Relaxed structures from a DFT study of these cases:
- MoCl5 adsorbed on a full inhibitor layer of methanethiol (bound by MeSH → CH3S* + ½ H2; 6.2 per nm²) on bare TiN(100)
- the reaction MoCl5 → MoCl4* + Cl* at a full inhibitor layer of methanethiol (bound by MeSH → CH3S* + ½ H2; 6.2 per nm²) on bare TiN(100)
- the reaction MoCl5 → MoCl5* (between the inhibitors) at a full inhibitor layer of methanethiol (bound by MeSH → CH3S* + ½ H2; 6.2 per nm²) on bare TiN(100)
- the reaction [CH3S]* + MoCl5 → Cl* + [CH3S]MoCl4 at a full inhibitor layer of methanethiol (bound by MeSH → CH3S* + ½ H2; 6.2 per nm²) on bare TiN(100)
- MoCl5 adsorbed on a full inhibitor layer of methanethiol (bound by MeSH → CH3S* + ½ H2; 6.2 per nm²), less one molecule per cell, on bare TiN(100)
- the reaction MoCl5 → MoCl4* + Cl* at a full inhibitor layer of methanethiol (bound by MeSH → CH3S* + ½ H2; 6.2 per nm²), less one molecule per cell, on bare TiN(100)
- the reaction MoCl5 → MoCl5* (between the inhibitors) at a full inhibitor layer of methanethiol (bound by MeSH → CH3S* + ½ H2; 6.2 per nm²), less one molecule per cell, on bare TiN(100)
- the reaction [CH3S]* + MoCl5 → Cl* + [CH3S]MoCl4* at a full inhibitor layer of methanethiol (bound by MeSH → CH3S* + ½ H2; 6.2 per nm²), less one molecule per cell, on bare TiN(100)

They can include metastable forms and reference structures, such as a clean host or a free molecule. Learned potentials proposed many of the starting structures, and made any amorphous part.

A slab (C11Cl5H33MoN80S11Ti80, net moment 1.6 μB), relaxed in r2SCAN+rVV10 with the first 80 atoms held:
221
Lattice="13.3585 0 0 0 13.3585 0 0 0 27.5" pbc="T T F"
N 0 0 6
N 6.679 0 6
Ti 4.676 0.668 6
Ti 11.355 0.668 6
N 2.672 1.336 6
N 9.351 1.336 6
Ti 0.668 2.004 6
Ti 7.347 2.004 6
N 5.343 2.672 6
N 12.023 2.672 6
Ti 3.34 3.34 6
Ti 10.019 3.34 6
N 1.336 4.008 6
N 8.015 4.008 6
Ti 6.011 4.676 6
Ti 12.691 4.676 6
N 4.008 5.343 6
N 10.687 5.343 6
Ti 2.004 6.011 6
Ti 8.683 6.011 6
N 0 6.679 6
N 6.679 6.679 6
Ti 4.676 7.347 6
Ti 11.355 7.347 6
N 2.672 8.015 6
N 9.351 8.015 6
Ti 0.668 8.683 6
Ti 7.347 8.683 6
N 5.343 9.351 6
N 12.023 9.351 6
Ti 3.34 10.019 6
Ti 10.019 10.019 6
N 1.336 10.687 6
N 8.015 10.687 6
Ti 6.011 11.355 6
Ti 12.691 11.355 6
N 4.008 12.023 6
N 10.687 12.023 6
Ti 2.004 12.691 6
Ti 8.683 12.691 6
Ti 0 0 8.112
Ti 6.679 0 8.112
N 4.676 0.668 8.112
N 11.355 0.668 8.112
Ti 2.672 1.336 8.112
Ti 9.351 1.336 8.112
N 0.668 2.004 8.112
N 7.347 2.004 8.112
Ti 5.343 2.672 8.112
Ti 12.023 2.672 8.112
N 3.34 3.34 8.112
N 10.019 3.34 8.112
Ti 1.336 4.008 8.112
Ti 8.015 4.008 8.112
N 6.011 4.676 8.112
N 12.691 4.676 8.112
Ti 4.008 5.343 8.112
Ti 10.687 5.343 8.112
N 2.004 6.011 8.112
N 8.683 6.011 8.112
Ti 0 6.679 8.112
Ti 6.679 6.679 8.112
N 4.676 7.347 8.112
N 11.355 7.347 8.112
Ti 2.672 8.015 8.112
Ti 9.351 8.015 8.112
N 0.668 8.683 8.112
N 7.347 8.683 8.112
Ti 5.343 9.351 8.112
Ti 12.023 9.351 8.112
N 3.34 10.019 8.112
N 10.019 10.019 8.112
Ti 1.336 10.687 8.112
Ti 8.015 10.687 8.112
N 6.011 11.355 8.112
N 12.691 11.355 8.112
Ti 4.008 12.023 8.112
Ti 10.687 12.023 8.112
N 2.004 12.691 8.112
N 8.683 12.691 8.112
Ti 11.353 0.607 10.198
Ti 4.669 0.7 10.242
N 9.351 1.331 10.235
Ti 0.71 1.974 10.218
Ti 7.344 2.024 10.22
N 12.021 2.656 10.241
Ti 3.346 3.333 10.25
Ti 9.996 3.379 10.213
Ti 6.02 4.673 10.202
Ti 12.673 4.677 10.233
Ti 1.987 6.01 10.241
Ti 8.709 5.956 10.216
N 6.677 6.689 10.236
Ti 11.356 7.323 10.208
Ti 4.624 7.374 10.228
N 9.346 8.013 10.232
Ti 7.33 8.716 10.189
Ti 3.35 10.017 10.242
Ti 10.03 10.063 10.219
Ti 12.695 11.339 10.228
Ti 5.997 11.405 10.234
Ti 2.008 12.698 10.246
Ti 8.696 12.658 10.238
N 0.002 13.341 10.249
N 6.69 0.017 10.273
N 2.682 1.337 10.283
N 5.35 2.686 10.26
N 1.335 3.995 10.271
N 8.014 4.01 10.267
N 10.687 5.337 10.278
N 3.999 5.354 10.271
N 13.348 6.666 10.261
N 2.663 8.016 10.289
Ti 0.687 8.654 10.251
N 12.025 9.339 10.256
N 5.345 9.372 10.263
N 1.342 10.674 10.278
N 8.003 10.693 10.265
N 4.001 12.043 10.273
N 10.696 12.008 10.268
N 11.305 0.679 12.21
Ti 9.353 1.292 12.208
Ti 12.004 2.662 12.209
N 6.014 4.751 12.208
Ti 6.676 6.687 12.2
Ti 9.341 8.012 12.194
N 7.378 8.644 12.204
N 4.729 0.734 12.288
N 0.631 1.95 12.263
N 7.4 2.02 12.271
N 10.034 3.297 12.266
N 3.394 3.358 12.328
N 12.68 4.59 12.316
N 1.938 5.982 12.285
N 8.663 6.037 12.343
N 4.711 7.403 12.316
N 11.299 7.369 12.253
N 0.627 8.624 12.328
N 3.407 10.043 12.283
N 9.954 10.002 12.258
Ti 7.995 10.693 12.342
N 12.724 11.321 12.293
N 5.991 11.442 12.284
N 1.95 12.68 12.324
N 8.752 12.658 12.326
Ti 13.354 13.329 12.349
Ti 5.384 2.731 12.36
Ti 1.361 3.943 12.372
Ti 3.967 5.392 12.384
Ti 13.314 6.642 12.363
Ti 12.011 9.345 12.357
Ti 5.368 9.376 12.382
Ti 1.37 10.621 12.378
Ti 4.003 12.1 12.38
Ti 6.698 0.016 12.49
Ti 2.677 1.343 12.719
Ti 8.01 4.009 12.695
Ti 10.686 5.335 12.683
Ti 2.678 8.005 12.697
Ti 10.797 11.974 12.704
H 12.245 2.235 14.515
S 6.233 3.814 14.53
S 6.673 9.599 14.515
S 3.666 0.026 14.593
S 1.629 2.649 14.581
S 9.528 4.279 14.627
S 3.125 6.354 14.569
S 12.056 6.402 14.561
H 9.42 8.896 14.581
S 2.29 9.621 14.576
S 11.478 10.213 14.61
S 12.3 13.14 14.61
Cl 7.148 0.051 14.728
H 10.613 1.52 14.858
C 11.687 1.434 15.023
H 5.26 7.352 15.146
H 13.119 4.325 15.215
H 1.559 12.347 15.202
H 3.72 3.63 15.304
H 8.384 6.313 15.29
H 0.297 8.457 15.326
C 10.105 9.297 15.336
H 5.333 11.434 15.368
C 12.702 5.186 15.735
C 4.428 6.908 15.694
C 2.39 12.806 15.733
C 2.847 3.204 15.796
C 8.918 5.511 15.803
C 1.136 8.961 15.804
C 5.843 10.575 15.798
H 10.515 8.471 15.915
H 9.522 9.962 15.973
H 11.853 1.596 16.09
H 5.849 2.032 16.096
H 7.548 2.531 16.132
C 6.522 2.886 16.061
H 2.014 0.297 16.304
H 0.132 5.664 16.317
H 9.77 5.924 16.342
H 4.783 6.046 16.259
H 5.118 9.929 16.294
H 3.149 2.347 16.399
H 2.381 3.958 16.429
H 11.902 4.855 16.399
H 4.019 7.654 16.376
H 1.674 8.256 16.439
H 0.763 9.79 16.405
H 2.845 12.077 16.404
H 8.255 5.011 16.508
H 6.584 10.926 16.516
H 6.313 3.556 16.896
H 11.91 10.746 17.482
S 10.752 12.78 17.744
Cl 9.603 2.355 17.791
C 11.214 11.097 18.245
Cl 7.027 0.317 18.305
H 10.339 10.454 18.295
Mo 9.178 0.36 19.066
H 11.695 11.123 19.22
Cl 8.802 11.723 20.227
Cl 9.961 1.376 20.926

A slab (C10ClH30N80S10Ti80), relaxed in r2SCAN+rVV10 with the first 80 atoms held:
211
Lattice="13.3585 0 0 0 13.3585 0 0 0 27.5" pbc="T T F"
N 0 0 6
N 6.679 0 6
Ti 4.676 0.668 6
Ti 11.355 0.668 6
N 2.672 1.336 6
N 9.351 1.336 6
Ti 0.668 2.004 6
Ti 7.347 2.004 6
N 5.343 2.672 6
N 12.023 2.672 6
Ti 3.34 3.34 6
Ti 10.019 3.34 6
N 1.336 4.008 6
N 8.015 4.008 6
Ti 6.011 4.676 6
Ti 12.691 4.676 6
N 4.008 5.343 6
N 10.687 5.343 6
Ti 2.004 6.011 6
Ti 8.683 6.011 6
N 0 6.679 6
N 6.679 6.679 6
Ti 4.676 7.347 6
Ti 11.355 7.347 6
N 2.672 8.015 6
N 9.351 8.015 6
Ti 0.668 8.683 6
Ti 7.347 8.683 6
N 5.343 9.351 6
N 12.023 9.351 6
Ti 3.34 10.019 6
Ti 10.019 10.019 6
N 1.336 10.687 6
N 8.015 10.687 6
Ti 6.011 11.355 6
Ti 12.691 11.355 6
N 4.008 12.023 6
N 10.687 12.023 6
Ti 2.004 12.691 6
Ti 8.683 12.691 6
Ti 0 0 8.112
Ti 6.679 0 8.112
N 4.676 0.668 8.112
N 11.355 0.668 8.112
Ti 2.672 1.336 8.112
Ti 9.351 1.336 8.112
N 0.668 2.004 8.112
N 7.347 2.004 8.112
Ti 5.343 2.672 8.112
Ti 12.023 2.672 8.112
N 3.34 3.34 8.112
N 10.019 3.34 8.112
Ti 1.336 4.008 8.112
Ti 8.015 4.008 8.112
N 6.011 4.676 8.112
N 12.691 4.676 8.112
Ti 4.008 5.343 8.112
Ti 10.687 5.343 8.112
N 2.004 6.011 8.112
N 8.683 6.011 8.112
Ti 0 6.679 8.112
Ti 6.679 6.679 8.112
N 4.676 7.347 8.112
N 11.355 7.347 8.112
Ti 2.672 8.015 8.112
Ti 9.351 8.015 8.112
N 0.668 8.683 8.112
N 7.347 8.683 8.112
Ti 5.343 9.351 8.112
Ti 12.023 9.351 8.112
N 3.34 10.019 8.112
N 10.019 10.019 8.112
Ti 1.336 10.687 8.112
Ti 8.015 10.687 8.112
N 6.011 11.355 8.112
N 12.691 11.355 8.112
Ti 4.008 12.023 8.112
Ti 10.687 12.023 8.112
N 2.004 12.691 8.112
N 8.683 12.691 8.112
Ti 11.353 0.609 10.197
Ti 4.668 0.699 10.243
N 9.35 1.331 10.232
Ti 0.709 1.973 10.219
Ti 7.344 2.025 10.221
N 12.021 2.657 10.239
Ti 9.995 3.377 10.213
Ti 6.019 4.673 10.205
Ti 12.675 4.677 10.231
Ti 1.989 6.011 10.238
Ti 8.707 5.958 10.218
N 6.676 6.689 10.236
Ti 11.357 7.325 10.206
Ti 4.625 7.373 10.227
N 9.346 8.013 10.231
Ti 0.688 8.655 10.248
Ti 7.329 8.715 10.188
Ti 3.349 10.017 10.242
Ti 10.029 10.062 10.218
Ti 12.695 11.34 10.229
Ti 5.997 11.402 10.234
Ti 2.007 12.699 10.249
Ti 8.696 12.658 10.238
N 6.689 0.016 10.276
N 2.681 1.336 10.285
N 5.35 2.685 10.26
Ti 3.346 3.332 10.251
N 1.335 3.995 10.269
N 8.014 4.01 10.272
N 10.688 5.338 10.282
N 4 5.353 10.268
N 13.35 6.667 10.257
N 2.664 8.016 10.287
N 12.026 9.341 10.254
N 5.344 9.371 10.26
N 1.342 10.675 10.277
N 8.003 10.693 10.263
N 4 12.042 10.272
N 10.696 12.008 10.273
N 0.002 13.341 10.253
N 11.307 0.68 12.209
Ti 9.35 1.292 12.203
Ti 12.003 2.664 12.204
N 6.011 4.748 12.219
Ti 6.675 6.687 12.2
Ti 9.341 8.012 12.192
N 7.378 8.645 12.207
N 4.727 0.73 12.291
N 0.629 1.951 12.267
N 7.399 2.017 12.276
N 10.034 3.295 12.273
N 3.393 3.357 12.331
N 12.683 4.591 12.317
N 1.941 5.985 12.283
N 8.662 6.041 12.342
N 4.709 7.402 12.316
N 11.301 7.372 12.251
N 0.631 8.626 12.325
N 3.405 10.041 12.283
N 9.955 10.002 12.259
Ti 7.993 10.694 12.334
N 12.725 11.324 12.297
N 5.992 11.436 12.288
N 1.949 12.68 12.327
N 8.747 12.66 12.329
Ti 5.385 2.725 12.353
Ti 1.36 3.943 12.365
Ti 3.965 5.392 12.374
Ti 13.321 6.645 12.355
Ti 12.012 9.343 12.352
Ti 5.367 9.376 12.376
Ti 1.37 10.621 12.376
Ti 4.002 12.1 12.377
Ti 13.346 13.328 12.351
Ti 6.7 0.012 12.469
Ti 2.675 1.342 12.713
Ti 8.015 4.013 12.677
Ti 10.696 5.342 12.66
Ti 2.68 8.005 12.696
Ti 10.791 11.972 12.686
H 12.264 2.256 14.526
S 6.258 3.809 14.545
S 6.654 9.578 14.525
S 3.659 0.019 14.597
S 1.628 2.65 14.585
S 9.522 4.34 14.636
S 3.123 6.345 14.572
S 12.081 6.423 14.553
H 9.4 8.992 14.604
S 2.29 9.619 14.579
S 11.509 10.214 14.604
S 12.243 13.158 14.648
Cl 7.152 0.039 14.747
H 10.598 1.597 14.77
C 11.655 1.477 15.007
H 8.433 6.452 15.118
H 5.255 7.351 15.15
H 13.138 4.343 15.213
H 1.532 12.356 15.168
H 3.735 3.61 15.29
H 0.311 8.431 15.326
C 10.14 9.308 15.347
H 5.32 11.427 15.356
C 12.745 5.219 15.727
C 8.892 5.657 15.709
C 4.428 6.897 15.696
C 2.362 12.8 15.714
C 2.859 3.2 15.791
H 10.543 8.427 15.846
C 1.138 8.952 15.806
C 5.79 10.547 15.791
H 11.774 1.655 16.077
H 7.662 2.568 16.094
C 6.627 2.905 16.079
H 9.62 9.95 16.058
H 5.974 2.039 16.156
H 5.027 9.912 16.243
H 1.987 0.29 16.288
H 0.198 5.694 16.28
H 4.791 6.031 16.252
H 9.725 6.07 16.279
H 3.154 2.342 16.396
H 2.409 3.968 16.42
H 11.956 4.914 16.415
H 8.148 5.239 16.385
H 4.017 7.635 16.386
H 1.683 8.257 16.447
H 0.743 9.778 16.398
H 2.796 12.054 16.381
H 6.51 10.867 16.544
H 6.443 3.586 16.912

A slab (C10Cl5H30MoN80S10Ti80, net moment 1.8 μB), relaxed in r2SCAN+rVV10 with the first 80 atoms held:
216
Lattice="13.3585 0 0 0 13.3585 0 0 0 27.5" pbc="T T F"
N 0 0 6
N 6.679 0 6
Ti 4.676 0.668 6
Ti 11.355 0.668 6
N 2.672 1.336 6
N 9.351 1.336 6
Ti 0.668 2.004 6
Ti 7.347 2.004 6
N 5.343 2.672 6
N 12.023 2.672 6
Ti 3.34 3.34 6
Ti 10.019 3.34 6
N 1.336 4.008 6
N 8.015 4.008 6
Ti 6.011 4.676 6
Ti 12.691 4.676 6
N 4.008 5.343 6
N 10.687 5.343 6
Ti 2.004 6.011 6
Ti 8.683 6.011 6
N 0 6.679 6
N 6.679 6.679 6
Ti 4.676 7.347 6
Ti 11.355 7.347 6
N 2.672 8.015 6
N 9.351 8.015 6
Ti 0.668 8.683 6
Ti 7.347 8.683 6
N 5.343 9.351 6
N 12.023 9.351 6
Ti 3.34 10.019 6
Ti 10.019 10.019 6
N 1.336 10.687 6
N 8.015 10.687 6
Ti 6.011 11.355 6
Ti 12.691 11.355 6
N 4.008 12.023 6
N 10.687 12.023 6
Ti 2.004 12.691 6
Ti 8.683 12.691 6
Ti 0 0 8.112
Ti 6.679 0 8.112
N 4.676 0.668 8.112
N 11.355 0.668 8.112
Ti 2.672 1.336 8.112
Ti 9.351 1.336 8.112
N 0.668 2.004 8.112
N 7.347 2.004 8.112
Ti 5.343 2.672 8.112
Ti 12.023 2.672 8.112
N 3.34 3.34 8.112
N 10.019 3.34 8.112
Ti 1.336 4.008 8.112
Ti 8.015 4.008 8.112
N 6.011 4.676 8.112
N 12.691 4.676 8.112
Ti 4.008 5.343 8.112
Ti 10.687 5.343 8.112
N 2.004 6.011 8.112
N 8.683 6.011 8.112
Ti 0 6.679 8.112
Ti 6.679 6.679 8.112
N 4.676 7.347 8.112
N 11.355 7.347 8.112
Ti 2.672 8.015 8.112
Ti 9.351 8.015 8.112
N 0.668 8.683 8.112
N 7.347 8.683 8.112
Ti 5.343 9.351 8.112
Ti 12.023 9.351 8.112
N 3.34 10.019 8.112
N 10.019 10.019 8.112
Ti 1.336 10.687 8.112
Ti 8.015 10.687 8.112
N 6.011 11.355 8.112
N 12.691 11.355 8.112
Ti 4.008 12.023 8.112
Ti 10.687 12.023 8.112
N 2.004 12.691 8.112
N 8.683 12.691 8.112
N 6.679 0.02 10.246
Ti 11.351 0.609 10.205
Ti 4.632 0.706 10.219
N 9.351 1.336 10.234
Ti 0.711 1.966 10.218
Ti 7.351 2.063 10.206
N 12.023 2.652 10.245
Ti 3.345 3.342 10.246
Ti 10.002 3.39 10.2
Ti 6.008 4.681 10.219
Ti 12.682 4.673 10.232
Ti 1.99 6.004 10.239
Ti 8.7 5.958 10.224
N 6.679 6.697 10.248
Ti 11.349 7.295 10.193
Ti 4.629 7.383 10.239
N 9.351 8.015 10.239
Ti 0.715 8.647 10.238
Ti 7.353 8.734 10.194
N 12.023 9.333 10.248
Ti 3.353 10.026 10.239
Ti 10.002 10.071 10.224
Ti 12.694 11.348 10.218
Ti 6.02 11.357 10.233
Ti 8.7 12.641 10.201
Ti 1.999 12.688 10.246
N 2.672 1.336 10.284
N 5.348 2.69 10.252
N 1.333 3.993 10.272
N 8.009 4.02 10.279
N 10.687 5.334 10.279
N 4.002 5.358 10.27
N 13.351 6.664 10.258
N 2.672 8.015 10.292
N 5.351 9.366 10.259
N 1.342 10.672 10.269
N 8.015 10.696 10.28
N 4.01 12.038 10.272
N 10.693 12.01 10.28
N 13.354 13.341 10.251
Ti 6.684 0.017 12.21
Ti 9.351 1.336 12.196
Ti 12.018 2.655 12.208
N 10.037 3.299 12.248
Ti 6.676 6.686 12.213
N 11.304 7.361 12.225
Ti 9.351 8.015 12.206
N 7.398 8.668 12.226
Ti 12.026 9.343 12.212
N 8.665 12.733 12.249
N 4.718 0.731 12.263
N 11.305 0.683 12.28
N 0.625 1.941 12.26
N 7.398 1.99 12.282
N 3.388 3.357 12.336
N 12.682 4.592 12.32
N 6.003 4.762 12.265
N 1.935 5.985 12.289
N 4.716 7.406 12.319
N 0.628 8.625 12.318
N 3.409 10.046 12.288
N 12.699 11.268 12.264
N 6.019 11.438 12.321
N 1.955 12.673 12.335
Ti 5.365 2.729 12.354
Ti 1.358 3.934 12.379
Ti 3.961 5.406 12.38
N 8.665 6.044 12.356
Ti 13.319 6.633 12.359
Ti 5.384 9.398 12.359
N 10.037 9.984 12.354
Ti 1.382 10.624 12.379
Ti 3.984 12.098 12.378
Ti 13.339 13.301 12.352
Ti 2.67 1.337 12.71
Ti 8.011 3.994 12.672
Ti 10.684 5.337 12.672
Ti 2.672 8.015 12.694
Ti 8.019 10.692 12.67
Ti 10.694 12.038 12.666
S 6.342 3.458 14.544
S 12.023 6.468 14.539
S 6.687 9.573 14.543
S 12.354 12.576 14.541
S 3.745 0.047 14.585
S 1.585 2.627 14.583
S 9.562 4.222 14.608
S 3.139 6.361 14.576
S 2.207 9.672 14.575
S 9.15 11.798 14.604
H 11.382 1.42 14.839
H 7.459 1.331 14.875
H 5.319 7.269 15.128
H 0.023 8.773 15.133
H 5.714 11.674 15.249
H 3.687 3.596 15.299
H 12.901 4.337 15.284
H 10.349 9.827 15.338
H 1.641 12.437 15.294
H 8.388 6.201 15.36
C 11.748 0.624 15.496
C 6.937 2.054 15.511
C 12.71 5.306 15.746
C 4.462 6.895 15.688
C 0.884 9.142 15.691
C 6.025 10.754 15.745
C 2.803 3.197 15.795
C 8.925 5.383 15.843
C 9.802 10.635 15.828
C 2.524 12.833 15.793
H 6.087 1.566 15.987
H 10.938 0.295 16.144
H 12.557 1.01 16.114
H 0.29 5.715 16.12
H 5.16 10.3 16.23
H 7.615 2.411 16.285
H 4.766 6.041 16.295
H 4.091 7.692 16.332
H 1.255 8.341 16.332
H 0.587 9.996 16.301
H 2.234 0.313 16.426
H 3.092 2.356 16.425
H 2.344 3.973 16.406
H 9.762 5.78 16.415
H 8.972 10.219 16.397
H 2.98 12.053 16.402
H 8.259 4.839 16.515
H 6.786 10.985 16.489
H 10.463 11.181 16.503
H 12.008 5.18 16.569
Cl 10.876 2.872 17.82
Cl 8.22 13.282 17.783
Cl 7.794 3.007 18.848
Mo 9.544 1.389 18.926
Cl 11.289 13.135 18.862
Cl 9.524 1.385 21.161

A slab (C10Cl5H30MoN80S10Ti80, net moment 1.8 μB), relaxed in r2SCAN+rVV10 with the first 80 atoms held:
216
Lattice="13.3585 0 0 0 13.3585 0 0 0 27.5" pbc="T T F"
N 0 0 6
N 6.679 0 6
Ti 4.676 0.668 6
Ti 11.355 0.668 6
N 2.672 1.336 6
N 9.351 1.336 6
Ti 0.668 2.004 6
Ti 7.347 2.004 6
N 5.343 2.672 6
N 12.023 2.672 6
Ti 3.34 3.34 6
Ti 10.019 3.34 6
N 1.336 4.008 6
N 8.015 4.008 6
Ti 6.011 4.676 6
Ti 12.691 4.676 6
N 4.008 5.343 6
N 10.687 5.343 6
Ti 2.004 6.011 6
Ti 8.683 6.011 6
N 0 6.679 6
N 6.679 6.679 6
Ti 4.676 7.347 6
Ti 11.355 7.347 6
N 2.672 8.015 6
N 9.351 8.015 6
Ti 0.668 8.683 6
Ti 7.347 8.683 6
N 5.343 9.351 6
N 12.023 9.351 6
Ti 3.34 10.019 6
Ti 10.019 10.019 6
N 1.336 10.687 6
N 8.015 10.687 6
Ti 6.011 11.355 6
Ti 12.691 11.355 6
N 4.008 12.023 6
N 10.687 12.023 6
Ti 2.004 12.691 6
Ti 8.683 12.691 6
Ti 0 0 8.112
Ti 6.679 0 8.112
N 4.676 0.668 8.112
N 11.355 0.668 8.112
Ti 2.672 1.336 8.112
Ti 9.351 1.336 8.112
N 0.668 2.004 8.112
N 7.347 2.004 8.112
Ti 5.343 2.672 8.112
Ti 12.023 2.672 8.112
N 3.34 3.34 8.112
N 10.019 3.34 8.112
Ti 1.336 4.008 8.112
Ti 8.015 4.008 8.112
N 6.011 4.676 8.112
N 12.691 4.676 8.112
Ti 4.008 5.343 8.112
Ti 10.687 5.343 8.112
N 2.004 6.011 8.112
N 8.683 6.011 8.112
Ti 0 6.679 8.112
Ti 6.679 6.679 8.112
N 4.676 7.347 8.112
N 11.355 7.347 8.112
Ti 2.672 8.015 8.112
Ti 9.351 8.015 8.112
N 0.668 8.683 8.112
N 7.347 8.683 8.112
Ti 5.343 9.351 8.112
Ti 12.023 9.351 8.112
N 3.34 10.019 8.112
N 10.019 10.019 8.112
Ti 1.336 10.687 8.112
Ti 8.015 10.687 8.112
N 6.011 11.355 8.112
N 12.691 11.355 8.112
Ti 4.008 12.023 8.112
Ti 10.687 12.023 8.112
N 2.004 12.691 8.112
N 8.683 12.691 8.112
N 6.679 0.02 10.246
Ti 11.351 0.608 10.206
Ti 4.633 0.706 10.222
N 9.351 1.336 10.234
Ti 0.711 1.966 10.221
Ti 7.35 2.064 10.206
N 12.023 2.652 10.245
Ti 3.344 3.342 10.248
Ti 10.002 3.39 10.201
Ti 6.008 4.681 10.219
Ti 12.68 4.674 10.232
Ti 1.991 6.004 10.241
Ti 8.7 5.958 10.225
N 6.679 6.696 10.25
Ti 11.349 7.295 10.195
Ti 4.629 7.383 10.241
N 9.351 8.015 10.24
Ti 0.715 8.647 10.24
Ti 7.353 8.735 10.195
N 12.023 9.334 10.249
Ti 3.353 10.026 10.241
Ti 10.002 10.071 10.225
Ti 12.693 11.349 10.219
Ti 6.021 11.357 10.233
Ti 8.7 12.64 10.202
Ti 2 12.689 10.247
N 2.672 1.336 10.286
N 5.347 2.689 10.253
N 1.333 3.993 10.274
N 8.009 4.021 10.282
N 10.687 5.335 10.28
N 4.002 5.358 10.272
N 13.352 6.665 10.258
N 2.672 8.015 10.295
N 5.35 9.365 10.259
N 1.342 10.672 10.271
N 8.015 10.696 10.281
N 4.01 12.038 10.273
N 10.693 12.01 10.282
N 13.355 13.341 10.252
Ti 6.683 0.017 12.21
Ti 9.351 1.337 12.195
Ti 12.019 2.654 12.208
N 10.037 3.3 12.248
Ti 6.673 6.687 12.214
N 11.303 7.361 12.226
Ti 9.351 8.014 12.207
N 7.398 8.668 12.227
Ti 12.028 9.343 12.214
N 8.665 12.732 12.25
N 4.719 0.732 12.263
N 11.304 0.683 12.279
N 0.624 1.94 12.26
N 7.398 1.99 12.283
N 3.389 3.357 12.336
N 12.681 4.593 12.319
N 6.003 4.762 12.264
N 1.934 5.983 12.289
N 4.717 7.406 12.319
N 0.627 8.624 12.318
N 3.41 10.047 12.288
N 12.7 11.267 12.265
N 6.02 11.438 12.32
N 1.954 12.673 12.335
Ti 5.365 2.729 12.357
Ti 1.357 3.937 12.378
Ti 3.961 5.402 12.381
N 8.666 6.043 12.358
Ti 13.318 6.631 12.358
Ti 5.385 9.4 12.358
N 10.037 9.984 12.355
Ti 1.382 10.628 12.38
Ti 3.985 12.093 12.376
Ti 13.339 13.301 12.353
Ti 2.671 1.337 12.711
Ti 8.012 3.995 12.674
Ti 10.681 5.336 12.676
Ti 2.672 8.016 12.695
Ti 8.022 10.693 12.673
Ti 10.693 12.038 12.669
S 6.336 3.464 14.545
S 12.022 6.468 14.541
S 6.689 9.572 14.545
S 12.353 12.578 14.543
S 3.746 0.044 14.585
S 1.586 2.626 14.584
S 9.563 4.215 14.613
S 3.132 6.359 14.577
S 2.211 9.674 14.576
S 9.15 11.801 14.607
H 11.374 1.418 14.837
H 7.541 1.393 14.918
H 5.264 7.364 15.144
H 0.061 8.706 15.14
H 3.69 3.586 15.304
H 12.922 4.346 15.287
H 5.721 11.673 15.262
H 1.638 12.449 15.304
H 8.258 6.098 15.398
H 10.411 9.873 15.353
C 11.747 0.627 15.496
C 6.917 2.059 15.522
C 4.453 6.887 15.695
C 0.889 9.149 15.694
C 2.8 3.199 15.798
C 12.703 5.306 15.752
C 9.803 10.64 15.836
C 6.03 10.751 15.753
C 2.53 12.831 15.798
H 6.053 1.506 15.891
C 8.925 5.367 15.857
H 12.558 1.019 16.107
H 10.942 0.296 16.15
H 0.266 5.73 16.152
H 4.832 6.01 16.221
H 0.536 10.022 16.244
H 5.166 10.296 16.238
H 9.765 5.883 16.321
H 2.256 0.308 16.442
H 3.078 2.362 16.439
H 7.492 2.425 16.371
H 2.345 3.985 16.399
H 4.05 7.601 16.414
H 1.28 8.407 16.391
H 8.968 10.17 16.353
H 2.983 12.04 16.395
H 6.794 10.977 16.496
H 8.392 4.791 16.615
H 11.984 5.16 16.558
H 10.403 11.202 16.553
Cl 8.197 13.292 17.783
Cl 10.896 2.859 17.852
Cl 11.268 13.097 18.849
Mo 9.542 1.376 18.933
Cl 7.81 3.016 18.875
Cl 9.524 1.345 21.167
